Relaxed structures from a DFT study of interstitial Ca in Si (Fd-3m)

They can include metastable forms and reference structures, such as a clean host or a free molecule. Learned potentials proposed many of the starting structures, and made any amorphous part.

A periodic cell (CaSi256, charge +1, net moment 1 μB), relaxed in DD-r2SCAN (8.5% exact exchange):
257
Lattice="-10.8755 10.8755 10.8755 10.8755 -10.8755 10.8755 10.8755 10.8755 -10.8755" pbc="T T T"
Si 8.237 10.866 -8.166
Si 6.911 9.401 -6.659
Si 8.246 8.065 -5.343
Si 5.451 10.861 -5.312
Si 4.074 4.072 -4.073
Si 14.95 4.083 -4.084
Si 12.238 6.797 -4.077
Si 6.785 6.766 -4.045
Si 4.056 9.492 -4.039
Si 9.546 9.526 -4.045
Si 6.819 12.256 -4.039
Si 4.088 14.985 -4.047
Si 5.436 2.715 -2.716
Si 2.719 5.437 -2.718
Si 8.16 5.419 -2.7
Si 13.595 5.438 -2.719
Si 5.437 8.146 -2.698
Si 10.893 8.152 -2.7
Si 2.707 10.877 -2.7
Si 8.165 10.874 -2.698
Si 5.435 13.605 -2.7
Si 2.713 16.331 -2.701
Si 4.077 1.357 -1.359
Si 1.363 4.079 -1.359
Si 12.23 4.081 -1.363
Si 9.515 6.797 -1.354
Si 6.796 9.515 -1.351
Si 4.076 12.236 -1.35
Si 1.358 14.954 -1.355
Si 6.791 4.069 -1.349
Si 4.074 6.788 -1.347
Si 1.35 9.514 -1.348
Si 5.436 0.001 0.002
Si 2.722 2.72 -0.001
Si 8.151 2.714 0.004
Si 13.587 2.724 -0.002
Si 5.436 5.433 0.008
Si 10.874 5.437 0.003
Si 0.017 5.456 -0.004
Si 2.722 8.161 0.004
Si 8.156 8.156 0.005
Si -0.006 10.876 0.006
Si 5.436 10.875 0.005
Si 2.716 13.595 0.005
Si 8.151 13.59 0.004
Si -0.001 16.312 0.002
Si 17.786 1.497 1.244
Si 12.194 1.38 1.336
Si 14.931 4.118 1.336
Si -1.329 20.372 1.34
Si 4.079 -1.359 1.361
Si 9.506 -1.36 1.359
Si 1.367 1.36 1.359
Si 6.793 1.358 1.362
Si -1.33 4.111 1.37
Si 4.077 4.076 1.364
Si 9.504 4.085 1.358
Si 1.367 6.807 1.364
Si 6.792 6.799 1.361
Si 12.226 6.808 1.358
Si -1.363 9.517 1.363
Si 4.078 9.518 1.362
Si 9.513 9.519 1.361
Si 1.359 12.232 1.361
Si 6.794 12.234 1.362
Si -1.354 14.946 1.358
Si 4.079 14.953 1.361
Si 1.366 17.666 1.358
Si 5.436 -2.718 2.72
Si 2.722 -0.001 2.719
Si 8.15 0 2.719
Si 13.467 -0.014 2.705
Ca 16.296 0.015 2.735
Si 0.014 2.725 2.717
Si 5.435 2.717 2.72
Si 10.855 2.729 2.721
Si 16.326 2.844 2.704
Si 2.721 5.44 2.719
Si 8.149 5.442 2.72
Si -2.71 5.458 2.718
Si 13.583 5.457 2.721
Si 0.003 8.164 2.719
Si 5.435 8.158 2.719
Si 10.87 8.163 2.72
Si -2.722 10.876 2.72
Si 2.719 10.876 2.72
Si 8.154 10.876 2.719
Si 0.002 13.589 2.72
Si 5.435 13.592 2.72
Si -2.713 16.294 2.722
Si 2.722 16.309 2.72
Si 0.017 19.024 2.722
Si 4.077 -4.078 4.077
Si 1.367 -1.36 4.08
Si 6.793 -1.358 4.077
Si 12.194 -1.383 4.1
Si -1.337 1.374 4.093
Si 4.078 1.357 4.077
Si 9.506 1.36 4.079
Si -4.057 4.117 4.099
Si 1.364 4.083 4.081
Si 6.794 4.077 4.076
Si 12.202 4.109 4.067
Si -1.352 6.809 4.081
Si 4.079 6.798 4.078
Si 9.505 6.806 4.075
Si 1.36 9.52 4.078
Si 6.794 9.517 4.076
Si -1.362 12.234 4.077
Si 4.079 12.233 4.077
Si 9.514 12.233 4.078
Si -4.079 14.945 4.08
Si 1.368 14.943 4.076
Si 6.792 14.952 4.078
Si -1.329 17.64 4.069
Si 14.831 1.48 4.199
Si 5.436 -5.436 5.435
Si 10.873 -5.438 5.436
Si 2.722 -2.72 5.44
Si 8.151 -2.715 5.434
Si 13.587 -2.721 5.444
Si 0.014 -0.003 5.444
Si 5.435 0.001 5.436
Si 10.855 0.001 5.448
Si -2.719 2.724 5.444
Si 2.719 2.713 5.433
Si 8.15 2.72 5.439
Si -0.001 5.438 5.436
Si 5.435 5.434 5.433
Si -5.441 5.457 5.448
Si 10.856 5.455 5.443
Si -2.725 8.16 5.433
Si 2.716 8.155 5.433
Si 8.151 8.161 5.436
Si -0.004 10.875 5.435
Si 5.437 10.875 5.434
Si -2.719 13.59 5.44
Si 2.723 13.589 5.437
Si -5.437 16.297 5.444
Si 0.018 16.294 5.443
Si 13.501 2.811 5.53
Si 6.791 -4.068 6.788
Si 12.23 -4.082 6.8
Si 4.077 -1.356 6.795
Si 9.504 -1.362 6.805
Si 12.202 1.348 6.828
Si 1.364 1.361 6.802
Si 6.794 1.357 6.796
Si -1.357 4.081 6.8
Si 4.079 4.068 6.787
Si 9.51 4.078 6.798
Si -4.078 6.808 6.805
Si 1.357 6.797 6.793
Si 6.797 6.79 6.79
Si 12.233 6.801 6.797
Si -6.796 9.517 6.796
Si -1.371 9.52 6.788
Si 4.076 9.515 6.789
Si 9.522 9.514 6.789
Si -4.084 12.234 6.795
Si 1.353 12.237 6.791
Si 6.796 12.236 6.788
Si -1.361 14.949 6.798
Si 8.16 -5.419 8.138
Si 2.712 5.418 8.138
Si 5.434 8.149 8.138
Si -0.02 8.152 8.138
Si 2.711 10.873 8.141
Si 8.163 10.878 8.138
Si 5.439 13.6 8.141
Si 5.436 -2.712 8.152
Si 10.874 -2.716 8.157
Si 2.721 0 8.159
Si 8.149 0 8.161
Si -0.001 2.717 8.158
Si 5.435 2.714 8.153
Si 10.856 2.723 8.175
Si -2.723 5.437 8.157
Si 8.153 5.437 8.156
Si -5.44 8.162 8.161
Si 10.875 8.158 8.156
Si -8.154 10.876 8.153
Si -2.728 10.875 8.152
Si -0.003 13.592 8.157
Si 6.785 -6.765 9.485
Si 4.074 -4.067 9.507
Si 9.515 -4.074 9.516
Si 1.367 -1.356 9.526
Si 6.792 -1.358 9.518
Si -1.352 1.362 9.528
Si 4.079 1.358 9.517
Si 9.505 1.356 9.526
Si -4.078 4.085 9.527
Si 1.357 4.073 9.516
Si 6.797 4.07 9.509
Si -6.795 6.806 9.526
Si -1.366 6.797 9.516
Si 4.086 6.765 9.484
Si 9.519 6.792 9.512
Si -9.51 9.514 9.509
Si -4.081 9.519 9.518
Si 1.325 9.526 9.485
Si 6.815 9.496 9.484
Si -1.373 12.237 9.507
Si 4.062 12.249 9.492
Si 8.246 -8.062 10.784
Si 2.622 8.065 10.784
Si 5.445 10.866 10.794
Si 5.437 -5.418 10.865
Si 2.722 -2.716 10.88
Si 8.156 -2.714 10.875
Si 0.003 0 10.883
Si 5.435 0 10.877
Si 2.716 2.714 10.875
Si 8.151 2.717 10.88
Si -5.44 5.442 10.882
Si -0.02 5.419 10.871
Si 5.434 5.419 10.868
Si -8.157 8.161 10.88
Si -2.725 8.156 10.875
Si 8.158 8.153 10.872
Si -10.858 10.878 10.868
Si -0.022 10.874 10.865
Si 3.939 9.401 12.12
Si 6.796 -4.071 12.234
Si 4.078 -1.357 12.237
Si 1.36 1.359 12.239
Si 6.794 1.357 12.236
Si -1.371 4.069 12.239
Si 4.076 4.069 12.235
Si -4.081 6.799 12.238
Si 1.325 6.766 12.246
Si 6.815 6.765 12.216
Si 5.436 -2.714 13.594
Si 2.719 0 13.595
Si -0.004 2.715 13.595
Si 5.437 2.714 13.594
Si -2.728 5.433 13.595
Si 2.711 5.422 13.592
Si -0.022 8.146 13.594
Si 5.445 8.075 13.585
Si 4.076 -4.07 14.955
Si 1.359 -1.358 14.952
Si 6.794 -1.357 14.953
Si 4.079 1.358 14.952
Si 1.353 4.072 14.956
Si -1.373 6.788 14.956
Si 4.062 6.773 14.969
Si 2.716 -2.714 16.315
Si 0.002 0.001 16.309
Si 5.435 0 16.312
Si -2.719 2.72 16.309
Si 2.723 2.717 16.308
Si 1.368 1.357 17.662
Si -1.361 4.079 17.668
Si 0.018 2.724 19.013
Si -1.329 1.35 20.36

A periodic cell (CaSi256, charge +2), relaxed in r2SCAN:
257
Lattice="-10.8885 10.8885 10.8885 10.8885 -10.8885 10.8885 10.8885 10.8885 -10.8885" pbc="T T T"
Si 8.161 8.161 -5.44
Si 6.8 6.8 -4.078
Si 12.239 6.77 -4.048
Si 9.505 9.505 -4.044
Si 6.77 12.239 -4.048
Si 8.17 5.444 -2.722
Si 13.618 5.423 -2.701
Si 5.444 8.17 -2.722
Si 10.893 8.157 -2.7
Si 8.157 10.893 -2.7
Si 5.423 13.618 -2.701
Si 9.529 1.358 -1.36
Si 6.811 4.084 -1.362
Si 12.245 4.072 -1.351
Si 4.084 6.811 -1.362
Si 9.525 6.798 -1.351
Si 6.797 9.525 -1.351
Si 4.072 12.246 -1.351
Si 2.821 2.822 -0.1
Si 10.888 0 0.001
Si 8.173 2.724 -0.003
Si 13.607 2.716 0.005
Si 10.89 5.44 0.005
Si 5.465 5.465 -0.008
Si 2.724 8.173 -0.003
Si 8.171 8.171 0.002
Si 0 10.888 0.001
Si 5.44 10.89 0.005
Si 2.716 13.608 0.005
Si 1.488 1.488 1.234
Si 17.654 1.383 1.339
Si 1.383 17.654 1.339
Si 9.53 -1.36 1.362
Si 6.818 1.362 1.359
Si 12.246 1.359 1.362
Si 4.118 4.118 1.371
Si 9.529 4.082 1.363
Si 14.961 4.09 1.359
Si 1.362 6.818 1.359
Si 6.815 6.815 1.364
Si 12.247 6.806 1.363
Si -1.36 9.53 1.362
Si 4.082 9.529 1.363
Si 9.528 9.529 1.364
Si 1.359 12.246 1.362
Si 6.806 12.247 1.363
Si 4.09 14.961 1.359
Si 10.888 -2.721 2.722
Ca -0.001 0 2.722
Si 2.83 0 2.722
Si 8.173 0 2.722
Si 13.603 0 2.722
Si 18.946 0 2.722
Si 5.466 2.731 2.717
Si 10.888 2.721 2.722
Si 16.31 2.731 2.727
Si 0 2.83 2.722
Si 8.171 5.447 2.72
Si 13.605 5.447 2.724
Si 2.731 5.466 2.717
Si 0 8.173 2.722
Si 5.447 8.172 2.72
Si 10.888 8.167 2.722
Si -2.722 10.888 2.722
Si 2.721 10.888 2.722
Si 8.167 10.888 2.722
Si 0 13.604 2.722
Si 5.447 13.605 2.724
Si 2.731 16.311 2.727
Si 0 18.946 2.722
Si 6.818 -1.363 4.085
Si 12.246 -1.36 4.082
Si 17.654 -1.383 4.105
Si 4.122 1.383 4.105
Si 9.53 1.359 4.082
Si 14.958 1.362 4.085
Si 1.383 4.122 4.105
Si 6.815 4.09 4.085
Si 12.247 4.082 4.08
Si -1.363 6.818 4.085
Si 4.09 6.815 4.085
Si 9.529 6.806 4.081
Si 1.359 9.53 4.082
Si 6.806 9.53 4.081
Si -1.36 12.246 4.082
Si 4.082 12.247 4.08
Si 1.362 14.959 4.085
Si -1.384 17.654 4.105
Si 1.488 -1.488 4.21
Si -1.489 1.488 4.21
Si 8.173 -2.725 5.447
Si 13.607 -2.717 5.439
Si 10.888 0 5.443
Si 2.726 2.727 5.449
Si 8.169 2.716 5.439
Si 13.603 2.724 5.447
Si 5.444 5.444 5.44
Si 10.886 5.44 5.438
Si -2.725 8.173 5.447
Si 2.716 8.169 5.439
Si 8.163 8.163 5.437
Si 0 10.888 5.443
Si 5.44 10.886 5.439
Si -2.717 13.608 5.439
Si 2.724 13.603 5.447
Si 2.821 -2.822 5.544
Si 5.466 -0.005 5.453
Si 16.31 0.005 5.453
Si -2.822 2.822 5.544
Si -0.006 5.466 5.453
Si 0.005 16.31 5.453
Si -0.001 0 5.552
Si 6.811 -4.084 6.806
Si 12.245 -4.073 6.795
Si 4.118 -1.351 6.84
Si 9.529 -1.359 6.804
Si 14.961 -1.364 6.812
Si 1.383 1.383 6.844
Si 6.815 1.363 6.812
Si 12.247 1.358 6.804
Si -1.351 4.118 6.84
Si 4.088 4.088 6.81
Si 9.531 4.072 6.795
Si 14.965 4.084 6.806
Si -4.085 6.811 6.806
Si 1.363 6.815 6.812
Si 6.804 6.804 6.799
Si 12.251 6.798 6.795
Si -1.359 9.529 6.804
Si 4.072 9.531 6.795
Si 9.525 9.526 6.792
Si -4.073 12.246 6.795
Si 1.358 12.247 6.804
Si 6.797 12.251 6.795
Si -1.364 14.961 6.812
Si 4.084 14.965 6.806
Si 13.618 -5.424 8.145
Si 8.158 5.423 8.145
Si 5.423 8.159 8.145
Si 10.883 8.157 8.144
Si 8.157 10.883 8.144
Si -5.424 13.618 8.145
Si 8.17 -5.445 8.166
Si 5.465 -2.73 8.187
Si 10.89 -2.717 8.163
Si 2.731 -0.005 8.188
Si 8.171 -0.002 8.17
Si 13.605 0.002 8.17
Si -0.006 2.731 8.188
Si 5.444 2.718 8.166
Si 10.886 2.716 8.163
Si 2.718 5.444 8.166
Si 13.606 5.444 8.166
Si -2.73 5.465 8.187
Si -5.445 8.17 8.166
Si -0.002 8.172 8.17
Si -2.717 10.89 8.163
Si 2.716 10.886 8.163
Si 0.001 13.605 8.17
Si 5.444 13.606 8.166
Si 6.8 -6.801 9.522
Si 12.239 -6.771 9.492
Si 4.084 -4.084 9.533
Si 9.525 -4.073 9.52
Si 1.362 -1.363 9.54
Si 6.815 -1.358 9.538
Si 12.247 -1.36 9.528
Si -1.363 1.362 9.54
Si 4.09 1.363 9.537
Si 9.529 1.359 9.528
Si -4.085 4.084 9.533
Si 1.363 4.09 9.537
Si 6.804 4.077 9.526
Si 12.251 4.073 9.52
Si -6.801 6.8 9.522
Si -1.358 6.815 9.538
Si 4.077 6.804 9.526
Si 9.537 6.77 9.492
Si -4.073 9.525 9.52
Si 1.359 9.53 9.528
Si 6.77 9.537 9.492
Si -6.771 12.239 9.492
Si 4.072 12.251 9.52
Si 8.066 8.066 10.788
Si 8.161 -8.162 10.884
Si 5.444 -5.445 10.892
Si 10.893 -5.423 10.879
Si 2.724 -2.725 10.895
Si 8.171 -2.72 10.894
Si 0 0 10.895
Si 5.447 -0.002 10.894
Si -2.725 2.724 10.895
Si 2.716 2.716 10.891
Si 8.163 2.715 10.886
Si -5.445 5.444 10.892
Si -0.002 5.447 10.894
Si 5.423 5.423 10.881
Si 10.883 5.422 10.879
Si -8.162 8.161 10.883
Si -2.72 8.171 10.894
Si 2.714 8.163 10.886
Si -5.423 10.893 10.879
Si 5.422 10.883 10.879
Si 9.4 9.4 12.122
Si 9.505 -6.767 12.227
Si 6.797 -4.073 12.247
Si 9.525 4.07 12.248
Si -4.073 6.798 12.247
Si -6.767 9.505 12.227
Si 4.07 9.526 12.248
Si 4.082 -1.359 12.251
Si 1.359 1.359 12.253
Si 6.806 1.359 12.252
Si -1.359 4.082 12.251
Si 4.072 4.072 12.253
Si 1.359 6.806 12.252
Si 6.77 6.77 12.26
Si 8.157 -5.423 13.616
Si 5.44 -2.717 13.612
Si 2.721 0 13.61
Si 0 2.721 13.61
Si 5.44 2.716 13.609
Si -2.717 5.44 13.612
Si 2.716 5.44 13.609
Si 8.157 5.422 13.605
Si -5.423 8.157 13.616
Si 5.422 8.157 13.605
Si 6.77 -6.77 14.961
Si 4.072 -4.073 14.968
Si 1.359 -1.36 14.968
Si 6.806 -1.36 14.969
Si -1.36 1.359 14.968
Si 4.082 1.358 14.97
Si -4.073 4.072 14.968
Si 1.358 4.082 14.97
Si 6.797 4.073 14.974
Si -6.771 6.77 14.961
Si -1.36 6.806 14.969
Si 4.072 6.798 14.974
Si 5.423 -5.424 16.34
Si 2.716 -2.717 16.33
Si 0 0 16.326
Si 5.447 0.002 16.327
Si -2.717 2.716 16.33
Si 2.724 2.724 16.325
Si -5.424 5.423 16.34
Si 0.001 5.447 16.327
Si 5.444 5.444 16.329
Si 4.09 -1.364 17.683
Si 1.362 1.362 17.681
Si -1.364 4.09 17.683
Si 4.084 4.084 17.688
Si 2.731 0.005 19.033
Si 0.005 2.731 19.033
Si 1.383 -1.384 20.377
Si -1.384 1.383 20.377
Si 0 0 21.668

A periodic cell (CaSi256, charge +1, net moment 1 μB), relaxed in r2SCAN:
257
Lattice="-10.8885 10.8885 10.8885 10.8885 -10.8885 10.8885 10.8885 10.8885 -10.8885" pbc="T T T"
Si 8.249 10.88 -8.175
Si 6.92 9.411 -6.667
Si 8.257 8.074 -5.348
Si 5.456 10.875 -5.319
Si 4.079 4.076 -4.078
Si 14.968 4.088 -4.09
Si 12.253 6.805 -4.082
Si 4.093 15.003 -4.052
Si 6.793 6.774 -4.05
Si 4.06 9.504 -4.043
Si 9.557 9.538 -4.05
Si 6.827 12.27 -4.043
Si 5.443 2.718 -2.72
Si 10.886 2.72 -2.722
Si 2.722 5.444 -2.721
Si 8.169 5.425 -2.703
Si 13.611 5.445 -2.722
Si 5.444 8.156 -2.702
Si 10.906 8.161 -2.703
Si 2.71 10.89 -2.703
Si 8.175 10.887 -2.702
Si 5.441 13.621 -2.703
Si 2.716 16.35 -2.704
Si 4.082 1.359 -1.36
Si 1.364 4.084 -1.361
Si 6.799 4.073 -1.351
Si 12.245 4.086 -1.365
Si 9.526 6.805 -1.356
Si 1.352 9.525 -1.35
Si 6.804 9.527 -1.353
Si 4.081 12.25 -1.352
Si 1.359 14.972 -1.356
Si 4.079 6.796 -1.349
Si 5.442 0.001 0.002
Si 2.725 2.724 -0.001
Si 8.161 2.718 0.004
Si 13.603 2.728 -0.002
Si 5.442 5.439 0.008
Si 10.887 5.444 0.003
Si 0.017 5.463 -0.004
Si 2.725 8.17 0.004
Si 8.165 8.165 0.005
Si -0.006 10.889 0.006
Si 5.443 10.888 0.005
Si 2.719 13.612 0.005
Si 8.161 13.606 0.004
Si -0.001 16.332 0.002
Si 17.809 1.498 1.245
Si 12.208 1.382 1.338
Si 14.949 4.122 1.338
Si -1.33 20.396 1.342
Si 4.084 -1.36 1.362
Si 9.518 -1.362 1.361
Si 1.368 1.362 1.361
Si 6.801 1.36 1.363
Si -1.331 4.116 1.372
Si 4.082 4.081 1.365
Si 9.515 4.09 1.359
Si 1.369 6.815 1.365
Si 6.8 6.807 1.363
Si 12.241 6.816 1.359
Si -1.365 9.529 1.365
Si 4.083 9.529 1.364
Si 9.524 9.53 1.363
Si 1.361 12.247 1.363
Si 6.802 12.248 1.364
Si -1.356 14.963 1.36
Si 4.084 14.97 1.363
Si 1.367 17.686 1.359
Si 5.442 -2.721 2.723
Si 2.725 -0.001 2.722
Si 8.16 0 2.722
Si 13.484 -0.014 2.709
Ca 16.316 0.014 2.737
Si 0.014 2.728 2.72
Si 5.442 2.72 2.723
Si 10.868 2.732 2.724
Si 16.344 2.847 2.709
Si 2.724 5.446 2.722
Si 8.159 5.448 2.723
Si -2.714 5.464 2.721
Si 13.599 5.463 2.724
Si 0.003 8.173 2.722
Si 5.442 8.168 2.723
Si 10.883 8.172 2.723
Si -2.725 10.889 2.723
Si 2.722 10.889 2.723
Si 8.163 10.889 2.723
Si 0.002 13.606 2.723
Si 5.442 13.609 2.723
Si -2.716 16.313 2.725
Si 2.725 16.329 2.723
Si 0.017 19.047 2.725
Si 4.082 -4.083 4.081
Si 1.368 -1.362 4.084
Si 6.801 -1.359 4.082
Si 12.208 -1.384 4.104
Si -1.337 1.376 4.099
Si 4.083 1.359 4.081
Si 9.517 1.362 4.084
Si -4.062 4.122 4.104
Si 1.366 4.088 4.086
Si 6.802 4.082 4.081
Si 12.217 4.114 4.072
Si -1.354 6.817 4.086
Si 4.083 6.806 4.083
Si 9.516 6.814 4.08
Si 1.361 9.531 4.083
Si 6.803 9.528 4.081
Si -1.363 12.249 4.082
Si 4.084 12.247 4.082
Si 9.525 12.247 4.083
Si -4.084 14.962 4.085
Si 1.37 14.961 4.081
Si 6.8 14.97 4.083
Si -1.33 17.661 4.074
Si 14.848 1.483 4.206
Si 5.443 -5.442 5.441
Si 10.886 -5.445 5.443
Si 2.725 -2.724 5.446
Si 8.161 -2.718 5.44
Si 5.442 0.001 5.443
Si 2.722 2.717 5.439
Si 8.16 2.723 5.446
Si -0.001 5.445 5.443
Si 5.442 5.44 5.44
Si 10.869 5.462 5.449
Si -2.728 8.17 5.44
Si 2.719 8.165 5.44
Si 8.16 8.17 5.443
Si -0.004 10.888 5.441
Si 5.443 10.888 5.44
Si -2.723 13.606 5.446
Si 2.726 13.605 5.443
Si 13.603 -2.724 5.45
Si 0.015 -0.003 5.451
Si 10.868 0.001 5.455
Si -2.722 2.728 5.45
Si 13.516 2.815 5.538
Si -5.447 5.463 5.455
Si -5.443 16.316 5.451
Si 0.018 16.313 5.45
Si 6.799 -4.073 6.796
Si 12.245 -4.087 6.809
Si 4.082 -1.357 6.804
Si 9.515 -1.363 6.813
Si 12.217 1.349 6.837
Si 1.366 1.363 6.811
Si 6.802 1.358 6.804
Si -1.359 4.086 6.809
Si 4.084 4.072 6.795
Si 9.522 4.083 6.806
Si -4.083 6.816 6.813
Si 1.359 6.805 6.801
Si 6.805 6.798 6.797
Si 12.248 6.809 6.806
Si -6.804 9.529 6.804
Si -1.373 9.531 6.796
Si 4.081 9.526 6.796
Si 9.533 9.525 6.797
Si -4.089 12.249 6.804
Si 1.354 12.252 6.799
Si 6.804 12.25 6.796
Si -1.363 14.967 6.806
Si 8.169 -5.426 8.148
Si 2.715 5.425 8.147
Si -0.02 8.162 8.148
Si 5.44 8.158 8.148
Si 8.172 10.891 8.148
Si 5.442 -2.715 8.162
Si 10.887 -2.719 8.166
Si 2.724 0 8.169
Si 8.159 0 8.171
Si -0.001 2.72 8.167
Si 5.442 2.717 8.163
Si 10.869 2.727 8.184
Si -2.727 5.444 8.166
Si 8.163 5.443 8.166
Si -5.447 8.172 8.171
Si 10.888 8.168 8.166
Si -8.163 10.889 8.163
Si -2.731 10.888 8.162
Si 2.714 10.886 8.15
Si 5.445 13.617 8.15
Si 6.793 -6.773 9.496
Si 4.079 -4.071 9.518
Si 9.526 -4.078 9.527
Si 1.369 -1.357 9.538
Si 6.8 -1.36 9.53
Si -1.354 1.363 9.54
Si 4.084 1.36 9.528
Si 9.516 1.357 9.537
Si -4.083 4.09 9.538
Si 1.359 4.078 9.528
Si 6.806 4.075 9.521
Si -6.803 6.815 9.537
Si -1.368 6.805 9.528
Si 4.091 6.773 9.495
Si 9.53 6.8 9.523
Si -9.521 9.525 9.52
Si -4.086 9.53 9.53
Si 1.327 9.538 9.496
Si 6.823 9.508 9.495
Si -1.375 12.252 9.519
Si 4.066 12.264 9.502
Si 8.257 -8.071 10.797
Si 2.625 8.074 10.797
Si 5.451 10.88 10.805
Si 5.444 -5.424 10.879
Si 2.725 -2.719 10.893
Si 8.165 -2.718 10.888
Si 0.003 0 10.896
Si 5.442 0 10.89
Si 2.719 2.717 10.887
Si 8.16 2.72 10.893
Si -5.447 5.448 10.895
Si -0.02 5.425 10.884
Si 5.44 5.425 10.881
Si -8.166 8.17 10.893
Si -2.729 8.165 10.888
Si 8.168 8.163 10.885
Si -10.871 10.891 10.881
Si -0.022 10.887 10.879
Si 3.944 9.411 12.133
Si 6.804 -4.075 12.249
Si 4.081 4.074 12.249
Si 6.823 6.772 12.23
Si 4.083 -1.359 12.252
Si 1.361 1.36 12.254
Si 6.803 1.359 12.251
Si -1.373 4.074 12.254
Si -4.086 6.807 12.253
Si 1.326 6.774 12.261
Si 5.443 -2.717 13.611
Si 2.722 0 13.612
Si -0.004 2.719 13.611
Si 5.443 2.717 13.61
Si -2.731 5.439 13.611
Si 2.714 5.428 13.608
Si 5.451 8.082 13.602
Si -0.022 8.156 13.61
Si 4.081 -4.074 14.973
Si 1.361 -1.36 14.969
Si 6.802 -1.359 14.971
Si 4.083 1.359 14.97
Si 1.354 4.076 14.974
Si -1.375 6.796 14.974
Si 4.067 6.78 14.987
Si 2.719 -2.717 16.334
Si 0.002 0.001 16.328
Si 5.442 0 16.331
Si -2.723 2.724 16.328
Si 2.726 2.72 16.328
Si 1.37 1.358 17.684
Si -1.363 4.084 17.689
Si 0.018 2.727 19.036
Si -1.33 1.351 20.384
